Relaxed surfaces of Sc5ZrN4 (C2/m)

Miller indices refer to the conventional cell with roughly a = 14.0 Å, b = 3.2 Å, c = 6.5 Å, beta = 103.5°. A slab's termination, or an adsorbate's site, needn't be the most stable one. Unless it was free, the lattice is the bulk crystal's, which may come from another functional.

A (100) slab (8 N, 10 Sc and 2 Zr atoms), relaxed in r2SCAN:
20
Lattice="3.2136 0 0 0 6.4812 0 0 0 26.3595" pbc="T T F"
N 0 6.471 7.513
Sc 1.607 1.474 7.602
Sc 1.607 4.986 7.595
N 1.607 1.624 9.772
Sc 0 3.242 9.76
N 1.607 4.83 9.766
Zr 0 6.468 9.806
Sc 1.607 1.51 11.993
N 0 0.007 12.079
Sc 1.607 4.957 12.054
N 1.607 4.83 14.281
Sc 0 6.362 14.305
Sc 0 3.327 14.367
N 0 0.007 16.594
Sc 1.607 1.596 16.6
N 0 3.214 16.588
Zr 1.607 4.851 16.553
Sc 0 3.363 18.757
N 1.607 4.848 18.847
Sc 0 6.332 18.764

A (001) slab (8 N, 10 Sc and 2 Zr atoms), relaxed in r2SCAN with the first 7 atoms held:
20
Lattice="3.2136 0 0 1.6068 6.9755 0 0 0 26.4412" pbc="T T F"
N 1.607 1.131 11.083
Sc 3.214 5.936 11.474
Sc 3.214 1.51 12.638
Sc 1.607 4.059 13.803
N 1.607 1.889 14.193
Sc 3.214 6.687 14.846
N 3.214 4.486 15.239
Sc 1.607 2.417 7.5
N 1.607 0.447 8.075
Sc 3.214 5.282 8.415
N 3.214 2.953 8.872
Zr 3.214 0.763 9.5
N 1.607 5.527 9.974
Sc 1.607 3.364 10.372
Zr 3.214 2.25 15.804
N 3.214 0.036 16.373
Sc 1.607 4.827 16.715
N 1.607 2.653 17.399
Sc 1.607 0.441 17.87
Sc 3.214 3.075 18.745

A (11-2) slab (20 N, 25 Sc and 5 Zr atoms), relaxed in r2SCAN:
50
Lattice="7.1581 0 0 2.9141 8.65 0 0 0 24.2812" pbc="T T F"
Sc 3.521 3.768 7.475
Sc 6.538 5.148 7.503
Sc 5.068 0.563 7.627
N 1.451 4.302 7.576
N 4.343 5.714 7.593
N 7.19 7.181 7.57
N 10.058 8.631 7.572
Sc 0.733 2.141 7.708
Zr 9.33 6.482 7.742
Sc 4.99 7.804 7.657
N 4.973 0.715 9.82
N 7.875 2.149 9.829
Sc 4.327 5.806 9.816
Sc 7.191 7.258 9.802
Sc 2.842 1.323 9.907
Sc 5.739 2.759 9.906
Sc 1.447 4.285 9.897
N 2.165 6.423 9.854
N 5.066 7.87 9.857
Zr 2.902 8.606 9.882
Sc 5.015 0.744 12.042
Zr 7.865 2.109 12.141
N 5.695 2.852 12.122
N 8.596 4.283 12.111
Sc 9.322 6.434 12.141
Sc 5.004 7.96 12.056
N 2.877 1.366 12.159
Sc 3.557 3.475 12.239
Sc 6.483 4.908 12.225
N 10.049 8.585 12.17
Sc 2.834 1.46 14.375
Sc 5.731 2.896 14.375
Zr 8.585 4.262 14.4
N 6.42 4.999 14.424
N 9.322 6.446 14.428
Sc 10.039 8.583 14.384
N 0.697 2.069 14.452
N 3.6 3.504 14.461
Sc 4.296 5.611 14.479
Sc 7.159 7.062 14.465
Zr 2.156 6.387 16.539
Sc 7.839 2.077 16.574
Sc 6.496 5.065 16.624
Sc 3.504 3.655 16.654
N 1.428 4.237 16.709
N 4.297 5.687 16.711
N 7.144 7.154 16.689
N 10.035 8.567 16.705
Sc 5.051 0.45 16.807
Sc 4.949 7.72 16.778
